Relaxed structures from a DFT study of these cases:
- tricarbonyl(2,3-dimethylbutadiene)ruthenium adsorbed on a full inhibitor layer of acetic acid (bound by AcOH + OH* → C2H3O2* + H2O; 3.4 per nm²) on amorphous SiO2 with 4.1 OH per nm²
- the reaction [C2H3O2]* + Ru(dmbd)(CO)3 → [C2H3O2]Ru(dmbd)(CO)2* + CO (Ru(dmbd)(CO)3 = tricarbonyl(2,3-dimethylbutadiene)ruthenium) at a full inhibitor layer of acetic acid (bound by AcOH + OH* → C2H3O2* + H2O; 3.4 per nm²), less one molecule per cell, on amorphous SiO2 with 4.1 OH per nm²
- the reaction O-H* + Ru(dmbd)(CO)3 → O-Ru(CO)3(dmbd·H)* (Ru(dmbd)(CO)3 = tricarbonyl(2,3-dimethylbutadiene)ruthenium) at a full inhibitor layer of acetic acid (bound by AcOH + OH* → C2H3O2* + H2O; 3.4 per nm²), less one molecule per cell, on amorphous SiO2 with 4.1 OH per nm²
- tricarbonyl(2,3-dimethylbutadiene)ruthenium adsorbed on a full inhibitor layer of acetic acid (bound by AcOH + OH* → C2H3O2* + H2O; 3.4 per nm²), less one molecule per cell, on amorphous SiO2 with 4.1 OH per nm²
- the reaction Ru(dmbd)(CO)3 → Ru(dmbd)(CO)2* + CO (Ru(dmbd)(CO)3 = tricarbonyl(2,3-dimethylbutadiene)ruthenium) at a full inhibitor layer of acetic acid (bound by AcOH + OH* → C2H3O2* + H2O; 3.4 per nm²), less one molecule per cell, on amorphous SiO2 with 4.1 OH per nm²
- the reaction [C2H3O2]* + Ru(dmbd)(CO)3 → [C2H3O2]Ru(dmbd)(CO)2* + CO (Ru(dmbd)(CO)3 = tricarbonyl(2,3-dimethylbutadiene)ruthenium) at a full inhibitor layer of acetic acid (bound by AcOH + OH* → C2H3O2* + H2O; 3.4 per nm²) on amorphous SiO2 with 4.1 OH per nm²
- the reaction O-H* + Ru(dmbd)(CO)3 → O-Ru(CO)3(dmbd·H)* (Ru(dmbd)(CO)3 = tricarbonyl(2,3-dimethylbutadiene)ruthenium) at a full inhibitor layer of acetic acid (bound by AcOH + OH* → C2H3O2* + H2O; 3.4 per nm²) on amorphous SiO2 with 4.1 OH per nm²

They can include metastable forms and reference structures, such as a clean host or a free molecule. Learned potentials proposed many of the starting structures, and made any amorphous part.

A slab (C19H32O68RuSi29), relaxed in r2SCAN+rVV10 with the first 34 atoms held:
149
Lattice="12.0481 0 0 -0.1842 12.0409 0 0 0 30" pbc="T T F"
H 6.495 8.504 6
H 1.397 2.37 6.221
H 5.891 4.253 6.189
H 11.44 11.547 6.235
O 0.269 11.591 6.618
O 0.771 2.226 6.933
O 8.161 3.645 7.092
H 10.633 4.226 7.212
Si 6.606 3.958 7.436
Si 6.571 8.685 7.449
Si 0.771 0.764 7.654
O 7.192 10.182 7.744
H 2.94 4.14 7.884
Si 9.444 3.98 8.027
O 5.941 2.668 8.148
O 7.549 7.546 8.092
O 5.076 8.57 8.086
O 2.237 0.405 8.21
O 6.488 5.182 8.481
O 9.145 0.083 8.704
O 11.695 0.874 8.784
O 9.067 5.368 8.81
O 3.884 10.753 8.875
O 9.703 2.679 8.951
Si 7.654 6.183 8.968
Si 7.948 10.878 9.001
Si 3.326 0.06 9.346
Si 10.2 1.178 9.301
Si 4.285 9.267 9.312
O 8.806 9.659 9.647
O 2.968 8.441 9.835
O 6.863 11.426 10.101
O 5.329 9.28 10.562
O 2.308 11.819 10.685
Si 3.007 4.298 9.329
O 3.009 5.892 9.475
O 4.474 1.162 9.659
Si 5.354 2.518 9.656
O 4.376 3.746 9.99
O 1.796 3.579 10.133
O 7.306 6.453 10.521
Si 2.843 7.025 10.585
O 6.546 2.638 10.761
O 10.341 1.107 10.907
Si 9.19 9.47 11.218
O 1.409 6.783 11.302
O 10.677 9.989 11.494
O 11.747 3.287 11.572
O 4.128 7.045 11.593
Si 1.32 3.315 11.663
O 8.999 7.959 11.742
Si 7.106 11.489 11.709
O 9.053 3.182 11.762
Si 10.469 2.375 11.922
Si 4.97 8.408 11.927
Si 7.61 2.461 11.96
Si 7.66 7.072 11.963
Si 1.986 0.291 12.127
O 7.924 0.88 12.068
O 8.176 10.366 12.093
O 1.968 1.922 12.21
O 0.291 11.827 12.283
O 6.405 7.953 12.525
O 1.762 4.573 12.612
O 5.864 11.299 12.734
Si 1.221 6.104 12.779
Si 11.421 10.619 12.781
O 4.013 9.26 12.907
O 7.96 5.916 13.042
O 2.732 11.593 13.221
O 10.74 1.834 13.42
O 7.064 2.857 13.441
O 11.754 6.067 13.385
O 0.248 9.391 13.354
O 1.956 7.229 13.707
O 10.341 11.256 13.844
Si 3.34 10.294 13.964
H 5.622 4.605 14.189
H 5.152 6.292 14.292
Si 10.241 0.703 14.44
Si 1.152 8.493 14.357
Si 5.874 11.399 14.371
Si 8.542 5.706 14.532
O 9.188 4.232 14.625
O 6.144 0.886 14.829
O 8.71 1.072 14.806
Si 7.348 1.946 14.762
C 5.226 5.366 14.864
Si 11.284 6.516 14.885
O 9.701 6.811 14.851
O 2.284 9.498 14.91
O 7.147 10.482 14.886
O 4.503 10.812 14.946
H 4.243 5.076 15.225
O 0.971 0.198 15.252
O 0.075 7.823 15.381
H 9.403 3.918 15.531
O 1.584 4.943 15.503
H 9.411 9.555 15.515
O 7.421 5.978 15.69
O 10.962 0.775 15.93
O 11.485 5.32 16.015
C 6.154 5.574 16.013
O 7.18 2.844 16.118
O 5.203 8.256 16.059
C 0.186 0.361 16.152
C 0.625 4.694 16.192
C 7.595 10.464 16.168
H 8.3 8.485 16.344
C 8.714 9.497 16.349
C 4.714 8.676 17.008
O 7.106 11.152 17.031
O 9.148 3.213 17.123
C 7.971 2.94 17.213
H 11.734 3.088 17.213
O 5.87 5.455 17.174
H 1.487 3.107 17.308
C 0.58 3.705 17.306
H 9.216 9.675 17.296
C 0.461 0.104 17.597
H 1.531 0.124 17.78
O 4.239 0.233 17.762
H -0.097 11.144 17.833
C 4.035 11.162 18.043
H 11.979 0.812 18.232
H 0.491 4.246 18.25
O 1.039 8.704 18.296
H 6.802 1.694 18.44
C 2.155 8.952 18.396
C 7.224 2.701 18.473
H 6.39 3.404 18.516
H 6.947 7.306 18.623
Ru 4.008 9.345 18.644
H 7.508 8.964 18.931
H 4.747 6.605 19.195
H 7.878 2.822 19.332
C 6.997 8.106 19.364
H 6.969 10.889 19.62
C 4.541 7.512 19.751
C 5.625 8.451 19.859
H 7.605 7.741 20.199
C 5.303 9.735 20.389
C 6.314 10.84 20.489
H 3.844 7.394 20.572
H 5.811 11.802 20.594
C 3.929 9.94 20.766
H 3.651 10.953 21.035
H 3.401 9.176 21.325
H 6.934 10.695 21.38

A slab (C19H32O68RuSi29), relaxed in r2SCAN+rVV10 with the first 34 atoms held:
149
Lattice="12.0481 0 0 -0.1842 12.0409 0 0 0 30" pbc="T T F"
H 6.495 8.504 6
H 1.397 2.37 6.221
H 5.891 4.253 6.189
H 11.44 11.547 6.235
O 0.269 11.591 6.618
O 0.771 2.226 6.933
O 8.161 3.645 7.092
H 10.633 4.226 7.212
Si 6.606 3.958 7.436
Si 6.571 8.685 7.449
Si 0.771 0.764 7.654
O 7.192 10.182 7.744
H 2.94 4.14 7.884
Si 9.444 3.98 8.027
O 5.941 2.668 8.148
O 7.549 7.546 8.092
O 5.076 8.57 8.086
O 2.237 0.405 8.21
O 6.488 5.182 8.481
O 9.145 0.083 8.704
O 11.695 0.874 8.784
O 9.067 5.368 8.81
O 3.884 10.753 8.875
O 9.703 2.679 8.951
Si 7.654 6.183 8.968
Si 7.948 10.878 9.001
Si 3.326 0.06 9.346
Si 10.2 1.178 9.301
Si 4.285 9.267 9.312
O 8.806 9.659 9.647
O 2.968 8.441 9.835
O 6.863 11.426 10.101
O 5.329 9.28 10.562
O 2.308 11.819 10.685
Si 3.003 4.299 9.33
O 2.991 5.892 9.486
O 4.472 1.165 9.66
Si 5.352 2.521 9.655
O 4.376 3.752 9.987
O 1.798 3.571 10.134
O 7.309 6.455 10.52
Si 2.837 7.029 10.594
O 6.542 2.646 10.76
O 10.337 1.101 10.906
Si 9.196 9.474 11.217
O 1.405 6.797 11.322
O 10.684 9.989 11.489
O 11.746 3.282 11.563
O 4.128 7.046 11.594
Si 1.318 3.313 11.664
O 9.004 7.963 11.742
Si 7.106 11.489 11.709
O 9.054 3.181 11.751
Si 10.468 2.373 11.916
Si 4.972 8.41 11.928
Si 7.61 2.466 11.955
Si 7.666 7.075 11.961
Si 1.993 0.291 12.131
O 7.913 0.885 12.068
O 8.186 10.374 12.091
O 1.973 1.923 12.215
O 0.296 11.833 12.282
O 6.409 7.954 12.522
O 1.745 4.577 12.611
O 5.866 11.285 12.733
Si 1.207 6.107 12.794
Si 11.429 10.62 12.775
O 4.014 9.254 12.914
O 7.973 5.915 13.034
O 2.737 11.588 13.226
O 0.267 9.397 13.343
O 10.742 1.827 13.41
O 7.075 2.872 13.439
O 11.737 6.082 13.4
O 1.947 7.223 13.731
O 10.349 11.249 13.841
H 5.61 4.677 13.957
Si 3.347 10.29 13.975
H 5.202 6.37 14.171
Si 10.239 0.698 14.429
Si 1.149 8.499 14.363
Si 5.878 11.403 14.37
Si 8.544 5.673 14.521
O 9.238 4.218 14.587
Si 7.35 1.943 14.749
C 5.211 5.401 14.67
O 6.129 0.901 14.799
O 8.706 1.062 14.783
Si 11.267 6.532 14.902
O 9.675 6.798 14.886
O 2.289 9.494 14.922
O 7.175 10.525 14.891
H 4.202 5.125 14.967
O 4.517 10.799 14.955
O 0.961 0.207 15.259
O 0.048 7.854 15.38
H 9.445 3.893 15.492
O 1.566 4.918 15.46
O 7.387 5.848 15.665
H 9.51 9.744 15.654
O 10.949 0.786 15.923
C 6.084 5.482 15.876
O 5.614 8.276 15.949
O 11.499 5.36 16.049
O 7.2 2.823 16.118
C 0.177 0.394 16.155
C 0.637 4.722 16.203
C 7.607 10.546 16.178
H 8.364 8.574 16.257
C 8.73 9.592 16.402
O 5.717 5.289 17.005
C 5.171 8.424 16.998
O 7.108 11.261 17.013
O 9.183 3.219 17.084
C 8.006 2.952 17.194
H 11.787 3.154 17.313
H 1.54 3.204 17.379
C 0.624 3.788 17.364
H 9.127 9.709 17.407
C 0.462 0.192 17.606
H 1.509 0.395 17.81
H 0.096 11.177 17.832
O 1.956 6.961 17.941
H 11.852 0.79 18.232
C 2.886 7.58 18.205
H 0.542 4.376 18.28
H 6.962 1.702 18.517
C 7.278 2.747 18.472
H 6.377 3.361 18.464
O 3.448 11.48 18.523
H 7.921 7.605 18.593
C 3.757 10.377 18.573
Ru 4.415 8.592 18.734
H 6.969 6.132 18.765
H 7.036 9.731 19.184
H 7.915 2.99 19.317
C 7.317 7.021 19.287
H 5.176 5.296 19.56
C 6.2 7.854 19.839
C 6.239 9.286 19.768
H 7.972 6.712 20.108
C 5.024 7.278 20.404
C 4.813 5.794 20.458
H 3.753 5.566 20.574
H 5.919 9.884 20.612
C 4.024 8.205 20.868
H 3.077 7.774 21.173
H 5.337 5.372 21.322
H 4.317 9.074 21.446

A slab (C10H22O65Si29), relaxed in r2SCAN+rVV10 with the first 34 atoms held:
126
Lattice="12.0481 0 0 -0.1842 12.0409 0 0 0 27.5" pbc="T T F"
H 6.495 8.504 6
H 1.397 2.37 6.221
H 5.891 4.253 6.189
H 11.44 11.547 6.235
O 0.269 11.591 6.618
O 0.771 2.226 6.933
O 8.161 3.645 7.092
H 10.633 4.226 7.212
Si 6.606 3.958 7.436
Si 6.571 8.685 7.449
Si 0.771 0.764 7.654
O 7.192 10.182 7.743
H 2.94 4.14 7.884
Si 9.444 3.98 8.027
O 5.941 2.668 8.148
O 7.549 7.546 8.092
O 5.076 8.57 8.086
O 2.237 0.405 8.21
O 6.488 5.182 8.481
O 9.145 0.083 8.704
O 11.695 0.874 8.784
O 9.067 5.368 8.81
O 3.884 10.753 8.875
O 9.703 2.679 8.951
Si 7.654 6.183 8.968
Si 7.948 10.878 9
Si 3.326 0.06 9.347
Si 10.2 1.178 9.301
Si 4.285 9.267 9.312
O 8.806 9.659 9.647
O 2.968 8.441 9.835
O 6.863 11.426 10.101
O 5.329 9.28 10.562
O 2.308 11.819 10.685
Si 3.003 4.295 9.329
O 2.997 5.889 9.476
O 4.473 1.163 9.66
Si 5.353 2.52 9.656
O 4.374 3.748 9.988
O 1.795 3.57 10.133
O 7.306 6.457 10.519
Si 2.842 7.025 10.584
O 6.542 2.645 10.762
O 10.338 1.104 10.908
Si 9.199 9.473 11.215
O 1.41 6.789 11.309
O 10.687 9.99 11.485
O 11.746 3.281 11.573
O 4.134 7.038 11.585
Si 1.319 3.308 11.664
O 9.004 7.963 11.738
Si 7.108 11.484 11.711
O 9.049 3.177 11.766
Si 10.465 2.372 11.924
Si 4.971 8.405 11.922
Si 7.602 2.464 11.965
Si 7.664 7.078 11.96
Si 1.999 0.287 12.135
O 7.907 0.882 12.071
O 8.193 10.374 12.091
O 1.971 1.919 12.214
O 0.307 11.815 12.298
O 6.407 7.958 12.523
O 1.759 4.571 12.607
O 5.879 11.262 12.746
Si 1.221 6.102 12.781
Si 11.424 10.611 12.781
O 4.005 9.244 12.904
O 7.965 5.924 13.038
O 2.759 11.594 13.225
O 10.738 1.828 13.42
O 7.055 2.862 13.445
O 11.754 6.071 13.388
O 0.238 9.374 13.356
O 1.959 7.221 13.714
O 10.343 11.249 13.842
Si 3.351 10.285 13.968
H 5.594 4.811 14.096
H 5.107 6.478 14.342
Si 10.231 0.696 14.436
Si 1.153 8.488 14.357
Si 5.889 11.376 14.384
Si 8.542 5.719 14.531
O 9.187 4.245 14.617
O 6.129 0.876 14.808
O 8.701 1.068 14.792
Si 7.334 1.938 14.76
C 5.197 5.508 14.837
Si 11.283 6.519 14.888
O 9.703 6.824 14.853
O 2.278 9.501 14.905
O 7.16 10.477 14.932
O 4.529 10.756 14.958
O 0.973 0.263 15.226
H 4.219 5.183 15.182
O 0.084 7.818 15.393
H 9.396 3.912 15.518
O 1.569 4.913 15.486
O 7.418 5.998 15.68
H 9.439 9.582 15.714
O 10.951 0.758 15.929
O 11.48 5.32 16.016
C 6.132 5.637 15.995
C 0.185 0.371 16.132
O 7.166 2.828 16.123
C 0.611 4.673 16.179
C 7.605 10.539 16.221
H 8.235 8.527 16.417
C 8.668 9.528 16.484
O 7.162 11.327 17.016
O 9.159 3.198 17.079
O 5.838 5.498 17.148
C 7.978 2.956 17.198
H 11.711 3.056 17.171
H 1.463 3.075 17.285
C 0.555 3.672 17.282
H 9.088 9.68 17.474
C 0.472 0.072 17.567
H 1.545 0.027 17.73
H -0.148 11.137 17.799
H -0.003 0.801 18.221
H 0.454 4.201 18.233
H 6.82 1.796 18.515
C 7.25 2.799 18.482
H 6.43 3.518 18.501
H 7.923 2.958 19.319

A slab (C19H32O68RuSi29), relaxed in r2SCAN+rVV10 with the first 34 atoms held:
149
Lattice="12.0481 0 0 -0.1842 12.0409 0 0 0 30" pbc="T T F"
H 6.495 8.504 6
H 1.397 2.37 6.221
H 5.891 4.253 6.189
H 11.44 11.547 6.236
O 0.269 11.591 6.618
O 0.771 2.226 6.933
O 8.161 3.645 7.092
H 10.633 4.226 7.212
Si 6.606 3.958 7.436
Si 6.571 8.685 7.449
Si 0.771 0.764 7.654
O 7.192 10.182 7.744
H 2.94 4.14 7.884
Si 9.444 3.98 8.027
O 5.941 2.668 8.148
O 7.549 7.546 8.092
O 5.076 8.57 8.086
O 2.237 0.405 8.21
O 6.488 5.182 8.481
O 9.145 0.083 8.704
O 11.695 0.874 8.784
O 9.067 5.368 8.81
O 3.884 10.753 8.875
O 9.703 2.679 8.951
Si 7.654 6.183 8.968
Si 7.948 10.878 9.001
Si 3.326 0.06 9.346
Si 10.2 1.178 9.301
Si 4.285 9.267 9.312
O 8.806 9.659 9.647
O 2.968 8.441 9.835
O 6.863 11.426 10.101
O 5.329 9.28 10.562
O 2.308 11.819 10.685
Si 3.007 4.304 9.325
O 3.014 5.898 9.46
O 4.474 1.165 9.661
Si 5.352 2.523 9.661
O 4.373 3.752 9.987
O 1.796 3.592 10.134
O 7.347 6.406 10.543
Si 2.837 7.024 10.577
O 6.522 2.661 10.796
O 10.315 1.087 10.91
Si 9.202 9.466 11.214
O 1.391 6.775 11.269
O 11.739 3.263 11.54
O 10.694 9.981 11.475
O 4.119 7.04 11.587
O 9.05 3.188 11.72
Si 1.31 3.316 11.657
O 9 7.961 11.743
Si 7.11 11.479 11.708
Si 10.454 2.372 11.897
Si 4.961 8.409 11.921
Si 7.606 2.49 11.98
Si 7.676 7.051 11.988
Si 1.984 0.292 12.127
O 7.852 0.895 12.115
O 8.228 10.404 12.087
O 1.969 1.928 12.204
O 0.283 11.838 12.278
O 6.405 7.955 12.478
O 1.701 4.583 12.616
O 5.873 11.175 12.706
Si 1.172 6.125 12.752
Si 11.415 10.622 12.767
O 3.991 9.244 12.905
O 7.968 5.97 13.159
O 2.714 11.574 13.213
O 11.691 6.131 13.333
O 10.681 1.88 13.419
O 0.22 9.397 13.371
O 7.199 2.938 13.502
O 1.929 7.245 13.666
H 5.167 5.983 13.753
O 10.351 11.281 13.834
Si 3.33 10.278 13.969
Si 5.86 11.35 14.335
Si 10.243 0.718 14.436
Si 1.139 8.494 14.356
O 6.107 0.888 14.615
Si 7.34 1.891 14.734
C 5.138 6.089 14.84
Si 8.203 6.255 14.769
Si 11.221 6.561 14.841
O 8.721 1.066 14.86
O 9.679 6.969 14.879
O 2.251 9.513 14.913
O 7.167 10.557 14.948
O 4.475 10.849 14.936
O 7.134 7.469 15.138
O 1.079 0.602 15.153
H 4.1 6.084 15.164
H 5.685 5.241 15.255
C 5.787 7.383 15.252
O 0.086 7.8 15.389
O 1.568 5.065 15.452
O 5.171 8.327 15.672
H 4.421 2.567 15.816
O 8.066 5.066 15.787
O 11.019 0.787 15.898
O 11.425 5.278 15.887
C 0.292 0.515 16.06
C 0.61 4.77 16.122
O 7.166 2.632 16.187
H 8.675 8.947 16.227
H 9.533 10.471 16.315
C 7.434 10.677 16.278
C 8.658 9.932 16.687
C 4.832 2.366 16.808
H 4.938 1.283 16.891
C 6.167 3.006 16.951
O 6.752 11.364 17
H 11.991 3.006 17.082
C 0.632 3.827 17.277
H 1.64 3.45 17.424
H 6.023 6.298 17.353
C 0.615 0.094 17.455
H 1.691 0.082 17.602
H 4.171 2.761 17.573
H 7.26 7.539 17.591
H 0.039 11.125 17.606
O 6.37 3.867 17.805
H 8.709 9.872 17.771
C 9.292 3.347 17.887
Ru 8.201 5.013 17.906
H 4.397 5.531 18.019
C 6.779 6.67 18.037
C 9.593 6.223 18.055
H 0.117 0.738 18.179
O 9.864 2.404 18.178
H 0.281 4.335 18.177
O 10.43 6.996 18.187
H 3.098 6.362 18.877
C 4.038 5.813 19.004
C 6.23 7.013 19.366
H 3.789 4.892 19.545
C 8.146 4.912 19.763
C 5.008 6.637 19.8
H 8.179 7.765 19.884
H 6.898 8.956 20.015
C 7.137 7.901 20.184
O 8.127 4.837 20.905
H 3.488 7.551 20.999
C 4.449 7.043 21.133
H 7.082 7.711 21.255
H 5.097 7.707 21.698
H 4.242 6.161 21.751

A slab (C10H22O65Si29), relaxed in r2SCAN+rVV10 with the first 34 atoms held:
126
Lattice="12.0481 0 0 -0.1842 12.0409 0 0 0 27.5" pbc="T T F"
H 6.495 8.504 6
H 1.397 2.37 6.221
H 5.891 4.253 6.189
H 11.44 11.547 6.235
O 0.269 11.591 6.618
O 0.771 2.226 6.933
O 8.161 3.645 7.092
H 10.633 4.226 7.212
Si 6.606 3.958 7.436
Si 6.571 8.685 7.449
Si 0.771 0.764 7.654
O 7.192 10.182 7.743
H 2.94 4.14 7.884
Si 9.444 3.98 8.027
O 5.941 2.668 8.148
O 7.549 7.546 8.092
O 5.076 8.57 8.086
O 2.237 0.405 8.21
O 6.488 5.182 8.481
O 9.145 0.083 8.704
O 11.695 0.874 8.784
O 9.067 5.368 8.81
O 3.884 10.753 8.875
O 9.703 2.679 8.951
Si 7.654 6.183 8.968
Si 7.948 10.878 9
Si 3.326 0.06 9.347
Si 10.2 1.178 9.301
Si 4.285 9.267 9.312
O 8.806 9.659 9.647
O 2.968 8.441 9.835
O 6.863 11.426 10.101
O 5.329 9.28 10.562
O 2.308 11.819 10.685
Si 3.004 4.297 9.329
O 3.003 5.892 9.471
O 4.473 1.163 9.659
Si 5.353 2.519 9.655
O 4.374 3.748 9.989
O 1.795 3.575 10.133
O 7.308 6.456 10.52
Si 2.844 7.023 10.582
O 6.543 2.646 10.76
O 10.339 1.105 10.908
Si 9.199 9.474 11.215
O 1.41 6.782 11.302
O 10.686 9.994 11.486
O 11.746 3.282 11.571
O 4.133 7.038 11.584
Si 1.319 3.31 11.664
O 9.005 7.963 11.738
Si 7.108 11.485 11.711
O 9.049 3.179 11.763
Si 10.465 2.373 11.922
Si 4.972 8.404 11.922
Si 7.603 2.465 11.962
Si 7.665 7.078 11.96
Si 1.999 0.288 12.134
O 7.908 0.883 12.069
O 8.192 10.374 12.092
O 1.971 1.919 12.212
O 0.308 11.816 12.299
O 6.408 7.957 12.522
O 1.759 4.571 12.61
O 5.879 11.265 12.747
Si 1.221 6.101 12.778
Si 11.422 10.614 12.783
O 4.007 9.245 12.904
O 7.968 5.926 13.04
O 2.76 11.595 13.224
O 10.738 1.831 13.418
O 7.054 2.865 13.442
O 11.754 6.071 13.386
O 0.233 9.376 13.359
O 1.959 7.226 13.705
O 10.343 11.253 13.844
Si 3.352 10.286 13.967
H 5.606 4.827 14.077
H 5.106 6.485 14.349
Si 10.231 0.701 14.436
Si 1.152 8.489 14.355
Si 5.888 11.38 14.385
Si 8.544 5.718 14.533
O 9.189 4.244 14.617
O 6.126 0.88 14.807
O 8.698 1.069 14.786
Si 7.333 1.941 14.756
C 5.202 5.508 14.828
Si 11.286 6.516 14.888
O 9.706 6.821 14.857
O 2.277 9.503 14.902
O 7.158 10.482 14.937
O 4.528 10.758 14.958
O 0.978 0.299 15.23
H 4.226 5.17 15.164
O 0.088 7.815 15.392
H 9.397 3.91 15.519
O 1.582 4.937 15.483
O 7.419 5.995 15.683
H 9.437 9.583 15.709
O 10.948 0.767 15.928
O 11.489 5.317 16.016
C 6.133 5.626 15.991
C 0.187 0.396 16.134
O 7.173 2.833 16.118
C 0.631 4.693 16.184
C 7.612 10.55 16.222
H 8.234 8.535 16.423
C 8.671 9.534 16.484
O 7.178 11.345 17.016
O 9.163 3.198 17.08
O 5.836 5.474 17.141
C 7.984 2.944 17.196
H 1.504 3.11 17.291
H 11.744 3.118 17.26
C 0.604 3.719 17.312
H 9.098 9.689 17.471
C 0.47 0.095 17.569
H 1.542 0.055 17.738
H -0.148 11.158 17.798
H -0.012 0.82 18.222
H 0.563 4.275 18.251
H 6.826 1.749 18.48
C 7.259 2.751 18.476
H 6.439 3.47 18.517
H 7.933 2.885 19.316

A slab (C18H32O67RuSi29), relaxed in r2SCAN+rVV10 with the first 34 atoms held:
147
Lattice="12.0481 0 0 -0.1842 12.0409 0 0 0 30" pbc="T T F"
H 6.495 8.504 6
H 1.397 2.37 6.221
H 5.891 4.253 6.189
H 11.44 11.547 6.235
O 0.269 11.591 6.618
O 0.771 2.226 6.933
O 8.161 3.645 7.092
H 10.633 4.226 7.212
Si 6.606 3.958 7.436
Si 6.571 8.685 7.449
Si 0.771 0.764 7.654
O 7.192 10.182 7.744
H 2.94 4.14 7.884
Si 9.444 3.98 8.027
O 5.941 2.668 8.148
O 7.549 7.546 8.092
O 5.076 8.57 8.086
O 2.237 0.405 8.21
O 6.488 5.182 8.481
O 9.145 0.083 8.704
O 11.695 0.874 8.784
O 9.067 5.368 8.81
O 3.884 10.753 8.875
O 9.703 2.679 8.951
Si 7.654 6.183 8.968
Si 7.948 10.878 9.001
Si 3.326 0.06 9.346
Si 10.2 1.178 9.301
Si 4.285 9.267 9.312
O 8.806 9.659 9.647
O 2.968 8.441 9.835
O 6.863 11.426 10.101
O 5.329 9.28 10.562
O 2.308 11.819 10.685
Si 2.998 4.292 9.328
O 2.974 5.885 9.487
O 4.471 1.166 9.66
Si 5.351 2.522 9.655
O 4.372 3.752 9.987
O 1.794 3.546 10.119
O 7.306 6.455 10.521
Si 2.836 7.028 10.589
O 6.543 2.652 10.755
O 10.333 1.101 10.907
Si 9.198 9.47 11.218
O 1.404 6.814 11.32
O 10.693 9.966 11.501
O 11.744 3.277 11.564
O 4.129 7.039 11.586
Si 1.317 3.304 11.652
O 8.993 7.961 11.745
Si 7.111 11.489 11.707
O 9.052 3.181 11.758
Si 10.464 2.371 11.92
Si 4.965 8.407 11.924
Si 7.602 2.474 11.958
Si 7.654 7.075 11.967
Si 1.984 0.286 12.129
O 7.9 0.891 12.07
O 8.201 10.385 12.088
O 1.969 1.917 12.217
O 0.285 11.834 12.284
O 6.4 7.961 12.525
O 1.758 4.578 12.577
O 5.872 11.262 12.726
Si 1.214 6.101 12.779
Si 11.428 10.615 12.784
O 3.985 9.243 12.902
O 7.945 5.919 13.048
O 2.707 11.576 13.24
O 10.744 1.825 13.414
O 7.055 2.884 13.434
O 11.74 6.075 13.37
O 0.292 9.406 13.353
O 1.953 7.207 13.732
O 10.338 11.247 13.838
Si 3.341 10.282 13.972
H 5.512 4.808 14.13
Si 10.223 0.697 14.426
H 5.18 6.513 14.387
Si 1.157 8.484 14.363
Si 5.892 11.392 14.363
Si 8.531 5.69 14.535
O 9.219 4.232 14.599
Si 7.329 1.95 14.743
O 6.12 0.894 14.776
O 8.693 1.075 14.771
C 5.183 5.537 14.875
Si 11.261 6.518 14.867
O 9.681 6.814 14.852
O 7.177 10.512 14.904
O 4.524 10.787 14.929
O 2.301 9.471 14.952
H 4.182 5.291 15.223
O 1.514 4.796 15.364
O 0.054 7.828 15.367
O 0.712 11.984 15.39
H 9.397 3.893 15.506
O 7.426 5.901 15.71
H 9.515 9.766 15.724
O 10.93 0.78 15.92
O 11.485 5.333 16.007
C 6.133 5.568 16.026
O 7.172 2.829 16.109
C 0.583 4.62 16.113
C 0.083 0.237 16.23
C 7.596 10.563 16.201
H 8.363 8.6 16.339
O 5.808 8.331 16.462
C 8.723 9.622 16.461
C 4.753 8.631 16.824
O 7.086 11.3 17.007
O 9.153 3.195 17.083
C 7.977 2.919 17.193
H 1.394 2.976 17.178
C 0.548 3.655 17.247
O 5.852 5.362 17.172
H 1.863 6.54 17.182
H 11.643 3.128 17.259
H 9.093 9.764 17.473
C 0.236 0.036 17.701
Ru 3.156 9.118 17.669
C 3.599 10.937 17.789
O 4.051 0.01 17.922
H 11.742 7.246 17.871
H 1.039 11.685 17.928
C 2.34 7.087 17.986
H 11.331 11.378 18.036
H 11.759 8.996 18.073
H 0.057 0.971 18.232
H 0.616 4.224 18.179
H 6.821 1.669 18.427
C 7.252 2.672 18.462
H 6.428 3.384 18.525
H 3.163 6.555 18.451
C 0.027 8.051 18.52
C 1.516 7.981 18.742
H 7.922 2.78 19.31
H 11.557 7.954 19.478
C 2.147 8.902 19.612
C 3.597 8.796 19.673
H 4.053 7.819 19.818
H 0.464 10.223 19.953
H 4.114 9.586 20.21
C 1.394 9.911 20.425
H 2.006 10.797 20.598
H 1.141 9.495 21.407
